Relaxed structures: Fm-3m CrN(100) on R-3m KYS2(10-14)

4 cells of CrN(100) on 2 of KYS2(10-14), with [010] along [1-210]; the film is strained by +4.5% and −3.4% in the plane and −0.6% along its normal. The learned potential PET-MAD placed the film on the substrate, for up to three pairs of terminations. DFT then relaxed up to 6 Å on each side of the interface, with the rest of the substrate held and the rest of the film rigid, and the same atoms of each slab alone.

The interface (88 Cr, 14 K, 88 N, 28 S and 14 Y atoms), relaxed in r2SCAN+rVV10:
232
Lattice="8.0531 0 0 0 8.6315 0 0 0 56" pbc="T T F"
K 0.005 5.948 7.247
K 4.032 5.948 7.247
S 2.016 8.435 7.241
S 6.042 8.435 7.241
Y 0 1.541 7.624
Y 4.026 1.541 7.624
S 2.015 3.459 7.593
S 6.041 3.459 7.593
S 0.001 1.663 10.269
S 4.027 1.663 10.269
Y 2.013 3.578 10.341
Y 6.039 3.578 10.341
K 2.015 7.832 10.341
K 6.042 7.832 10.341
S 0 5.428 10.52
S 4.026 5.428 10.52
S 2.013 3.556 13.117
S 6.04 3.556 13.117
K 0 1.118 13.296
K 4.027 1.118 13.296
Y 0 5.434 13.296
Y 4.027 5.434 13.296
S 2.013 7.311 13.476
S 6.04 7.311 13.476
S 0 5.435 16.055
S 4.027 5.435 16.055
K 2.013 2.996 16.234
K 6.04 2.996 16.234
Y 2.013 7.312 16.234
Y 6.04 7.312 16.234
S 0 0.558 16.414
S 4.027 0.558 16.414
S 2.013 7.313 18.993
S 6.04 7.313 18.993
Y 0 0.559 19.172
Y 4.027 0.559 19.172
K 0 4.875 19.172
K 4.027 4.875 19.172
S 2.013 2.437 19.352
S 6.04 2.437 19.352
S 4.011 0.512 21.915
S 8.038 0.512 21.915
Y 1.996 2.379 22.119
Y 6.023 2.379 22.119
K 1.995 6.716 22.121
K 6.022 6.716 22.121
S 4.007 4.267 22.302
S 8.033 4.267 22.303
S 1.979 2.322 24.851
S 6.006 2.322 24.851
Y 3.996 4.277 25.001
Y 8.022 4.277 25.002
K 3.994 8.618 25.003
K 8.02 8.618 25.003
S 1.991 6.04 25.174
S 6.017 6.04 25.174
Cr 2.045 5.663 27.674
Cr 6.072 5.663 27.674
N 0.035 1.315 27.82
Cr 2.054 1.337 27.794
N 4.061 1.315 27.82
Cr 6.08 1.337 27.794
N 2.078 3.479 27.823
N 6.105 3.479 27.823
N 0.031 5.612 27.789
N 4.057 5.612 27.789
N 2.072 7.814 27.82
N 6.099 7.814 27.82
Cr 0.07 7.723 27.934
Cr 4.097 7.723 27.934
Cr 0.064 3.378 27.974
Cr 4.09 3.378 27.974
N 1.992 1.391 29.824
N 6.019 1.391 29.824
N 1.995 5.701 29.829
Cr 4.014 5.67 29.837
N 6.022 5.701 29.829
Cr 8.041 5.67 29.837
Cr 4.02 1.345 29.872
Cr 8.047 1.345 29.872
Cr 2.014 3.548 29.862
Cr 6.041 3.548 29.862
N 4.005 3.576 29.877
N 8.031 3.576 29.877
Cr 2.005 7.832 29.856
Cr 6.032 7.832 29.856
N 3.997 7.877 29.857
N 8.024 7.877 29.857
Cr 1.925 1.446 31.926
N 3.936 1.448 31.938
Cr 5.951 1.446 31.926
N 7.963 1.448 31.938
N 1.93 3.606 31.939
N 5.956 3.606 31.939
Cr 1.921 5.771 31.907
N 3.936 5.766 31.936
Cr 5.947 5.771 31.907
N 7.962 5.766 31.936
N 1.927 7.923 31.937
Cr 3.942 7.909 31.947
N 5.953 7.923 31.937
Cr 7.968 7.909 31.947
Cr 3.945 3.602 31.956
Cr 7.972 3.602 31.956
N 1.853 1.514 33.993
Cr 3.866 1.514 33.993
N 5.879 1.514 33.993
Cr 7.892 1.514 33.993
Cr 1.853 3.672 33.993
N 3.866 3.672 33.993
Cr 5.879 3.672 33.993
N 7.892 3.672 33.993
N 1.853 5.83 33.993
Cr 3.866 5.83 33.993
N 5.879 5.83 33.993
Cr 7.892 5.83 33.993
Cr 1.853 7.988 33.993
N 3.866 7.988 33.993
Cr 5.879 7.988 33.993
N 7.892 7.988 33.993
Cr 1.78 1.593 36.052
N 3.793 1.593 36.052
Cr 5.806 1.593 36.052
N 7.819 1.593 36.052
N 1.78 3.751 36.052
Cr 3.793 3.751 36.052
N 5.806 3.751 36.052
Cr 7.819 3.751 36.052
Cr 1.78 5.908 36.052
N 3.793 5.908 36.052
Cr 5.806 5.908 36.052
N 7.819 5.908 36.052
N 1.78 8.066 36.052
Cr 3.793 8.066 36.052
N 5.806 8.066 36.052
Cr 7.819 8.066 36.052
N 1.707 1.671 38.112
Cr 3.72 1.671 38.112
N 5.733 1.671 38.112
Cr 7.747 1.671 38.112
Cr 1.707 3.829 38.112
N 3.72 3.829 38.112
Cr 5.733 3.829 38.112
N 7.747 3.829 38.112
N 1.707 5.987 38.112
Cr 3.72 5.987 38.112
N 5.733 5.987 38.112
Cr 7.747 5.987 38.112
Cr 1.707 8.144 38.112
N 3.72 8.144 38.112
Cr 5.733 8.144 38.112
N 7.747 8.144 38.112
Cr 1.634 1.749 40.172
N 3.647 1.749 40.172
Cr 5.66 1.749 40.172
N 7.674 1.749 40.172
N 1.634 3.907 40.172
Cr 3.647 3.907 40.172
N 5.66 3.907 40.172
Cr 7.674 3.907 40.172
Cr 1.634 6.065 40.172
N 3.647 6.065 40.172
Cr 5.66 6.065 40.172
N 7.674 6.065 40.172
N 1.634 8.223 40.172
Cr 3.647 8.223 40.172
N 5.66 8.223 40.172
Cr 7.674 8.223 40.172
N 1.561 1.827 42.231
Cr 3.574 1.827 42.231
N 5.587 1.827 42.231
Cr 7.601 1.827 42.231
Cr 1.561 3.985 42.231
N 3.574 3.985 42.231
Cr 5.587 3.985 42.231
N 7.601 3.985 42.231
N 1.561 6.143 42.231
Cr 3.574 6.143 42.231
N 5.587 6.143 42.231
Cr 7.601 6.143 42.231
Cr 1.561 8.301 42.231
N 3.574 8.301 42.231
Cr 5.587 8.301 42.231
N 7.601 8.301 42.231
Cr 1.488 1.905 44.291
N 3.501 1.905 44.291
Cr 5.514 1.905 44.291
N 7.528 1.905 44.291
N 1.488 4.063 44.291
Cr 3.501 4.063 44.291
N 5.514 4.063 44.291
Cr 7.528 4.063 44.291
Cr 1.488 6.221 44.291
N 3.501 6.221 44.291
Cr 5.514 6.221 44.291
N 7.528 6.221 44.291
N 1.488 8.379 44.291
Cr 3.501 8.379 44.291
N 5.514 8.379 44.291
Cr 7.528 8.379 44.291
N 1.415 1.983 46.351
Cr 3.428 1.983 46.351
N 5.442 1.983 46.351
Cr 7.455 1.983 46.351
Cr 1.415 4.141 46.351
N 3.428 4.141 46.351
Cr 5.442 4.141 46.351
N 7.455 4.141 46.351
N 1.415 6.299 46.351
Cr 3.428 6.299 46.351
N 5.442 6.299 46.351
Cr 7.455 6.299 46.351
Cr 1.415 8.457 46.351
N 3.428 8.457 46.351
Cr 5.442 8.457 46.351
N 7.455 8.457 46.351
Cr 1.342 2.062 48.411
N 3.355 2.062 48.411
Cr 5.369 2.062 48.411
N 7.382 2.062 48.411
N 1.342 4.219 48.411
Cr 3.355 4.219 48.411
N 5.369 4.219 48.411
Cr 7.382 4.219 48.411
Cr 1.342 6.377 48.411
N 3.355 6.377 48.411
Cr 5.369 6.377 48.411
N 7.382 6.377 48.411
N 1.342 8.535 48.411
Cr 3.355 8.535 48.411
N 5.369 8.535 48.411
Cr 7.382 8.535 48.411

The strained slab of Fm-3m CrN(100) alone (88 Cr and 88 N atoms), relaxed in r2SCAN+rVV10:
176
Lattice="8.0531 0 0 0 8.6315 0 0 0 33.6" pbc="T T F"
N 0.017 1.243 6.504
N 4.044 1.243 6.504
N 2.03 3.401 6.504
N 6.057 3.401 6.504
N 0.017 5.559 6.504
N 4.044 5.559 6.504
N 2.03 7.717 6.504
N 6.057 7.717 6.504
Cr 2.041 1.196 6.562
Cr 6.068 1.196 6.562
Cr 0.028 3.354 6.562
Cr 4.055 3.354 6.562
Cr 2.041 5.512 6.562
Cr 6.068 5.512 6.562
Cr 0.028 7.67 6.562
Cr 4.055 7.67 6.562
N 1.947 1.318 8.531
N 5.974 1.318 8.531
N 3.96 3.476 8.531
N 7.987 3.476 8.531
N 1.947 5.634 8.531
N 5.974 5.634 8.531
N 3.96 7.792 8.531
N 7.987 7.792 8.531
Cr 3.975 1.293 8.55
Cr 8.001 1.293 8.55
Cr 1.962 3.451 8.55
Cr 5.988 3.451 8.55
Cr 3.975 5.608 8.55
Cr 8.001 5.608 8.55
Cr 1.962 7.766 8.55
Cr 5.988 7.766 8.55
Cr 1.882 1.372 10.624
N 3.894 1.377 10.628
Cr 5.909 1.372 10.624
N 7.921 1.377 10.628
N 1.881 3.535 10.628
Cr 3.895 3.53 10.624
N 5.908 3.535 10.628
Cr 7.922 3.53 10.624
Cr 1.882 5.688 10.624
N 3.894 5.693 10.628
Cr 5.909 5.688 10.624
N 7.921 5.693 10.628
Cr 3.895 7.846 10.624
Cr 7.922 7.846 10.624
N 1.881 7.851 10.628
N 5.908 7.851 10.628
N 1.809 1.447 12.681
Cr 3.822 1.447 12.681
N 5.836 1.447 12.681
Cr 7.849 1.447 12.681
Cr 1.809 3.604 12.681
N 3.822 3.604 12.681
Cr 5.836 3.604 12.681
N 7.849 3.604 12.681
N 1.809 5.762 12.681
Cr 3.822 5.762 12.681
N 5.836 5.762 12.681
Cr 7.849 5.762 12.681
Cr 1.809 7.92 12.681
N 3.822 7.92 12.681
Cr 5.836 7.92 12.681
N 7.849 7.92 12.681
Cr 1.736 1.525 14.74
N 3.749 1.525 14.74
Cr 5.763 1.525 14.74
N 7.776 1.525 14.74
N 1.736 3.683 14.74
Cr 3.749 3.683 14.74
N 5.763 3.683 14.74
Cr 7.776 3.683 14.74
Cr 1.736 5.84 14.74
N 3.749 5.84 14.74
Cr 5.763 5.84 14.74
N 7.776 5.84 14.74
N 1.736 7.998 14.74
Cr 3.749 7.998 14.74
N 5.763 7.998 14.74
Cr 7.776 7.998 14.74
N 1.663 1.603 16.8
Cr 3.677 1.603 16.8
N 5.69 1.603 16.8
Cr 7.703 1.603 16.8
Cr 1.663 3.761 16.8
N 3.677 3.761 16.8
Cr 5.69 3.761 16.8
N 7.703 3.761 16.8
N 1.663 5.919 16.8
Cr 3.677 5.919 16.8
N 5.69 5.919 16.8
Cr 7.703 5.919 16.8
Cr 1.663 8.076 16.8
N 3.677 8.076 16.8
Cr 5.69 8.076 16.8
N 7.703 8.076 16.8
Cr 1.59 1.681 18.86
N 3.604 1.681 18.86
Cr 5.617 1.681 18.86
N 7.63 1.681 18.86
N 1.59 3.839 18.86
Cr 3.604 3.839 18.86
N 5.617 3.839 18.86
Cr 7.63 3.839 18.86
Cr 1.59 5.997 18.86
N 3.604 5.997 18.86
Cr 5.617 5.997 18.86
N 7.63 5.997 18.86
N 1.59 8.155 18.86
Cr 3.604 8.155 18.86
N 5.617 8.155 18.86
Cr 7.63 8.155 18.86
N 1.517 1.759 20.919
Cr 3.531 1.759 20.919
N 5.544 1.759 20.919
Cr 7.557 1.759 20.919
Cr 1.517 3.917 20.919
N 3.531 3.917 20.919
Cr 5.544 3.917 20.919
N 7.557 3.917 20.919
N 1.517 6.075 20.919
Cr 3.531 6.075 20.919
N 5.544 6.075 20.919
Cr 7.557 6.075 20.919
Cr 1.517 8.233 20.919
N 3.531 8.233 20.919
Cr 5.544 8.233 20.919
N 7.557 8.233 20.919
Cr 1.444 1.837 22.979
N 3.458 1.837 22.979
Cr 5.471 1.837 22.979
N 7.484 1.837 22.979
N 1.444 3.995 22.979
Cr 3.458 3.995 22.979
N 5.471 3.995 22.979
Cr 7.484 3.995 22.979
Cr 1.444 6.153 22.979
N 3.458 6.153 22.979
Cr 5.471 6.153 22.979
N 7.484 6.153 22.979
N 1.444 8.311 22.979
Cr 3.458 8.311 22.979
N 5.471 8.311 22.979
Cr 7.484 8.311 22.979
N 1.372 1.915 25.039
Cr 3.385 1.915 25.039
N 5.398 1.915 25.039
Cr 7.411 1.915 25.039
Cr 1.372 4.073 25.039
N 3.385 4.073 25.039
Cr 5.398 4.073 25.039
N 7.411 4.073 25.039
N 1.372 6.231 25.039
Cr 3.385 6.231 25.039
N 5.398 6.231 25.039
Cr 7.411 6.231 25.039
Cr 1.372 8.389 25.039
N 3.385 8.389 25.039
Cr 5.398 8.389 25.039
N 7.411 8.389 25.039
Cr 1.299 1.994 27.098
N 3.312 1.994 27.098
Cr 5.325 1.994 27.098
N 7.338 1.994 27.098
N 1.299 4.152 27.098
Cr 3.312 4.152 27.098
N 5.325 4.152 27.098
Cr 7.338 4.152 27.098
Cr 1.299 6.309 27.098
N 3.312 6.309 27.098
Cr 5.325 6.309 27.098
N 7.338 6.309 27.098
N 1.299 8.467 27.098
Cr 3.312 8.467 27.098
N 5.325 8.467 27.098
Cr 7.338 8.467 27.098
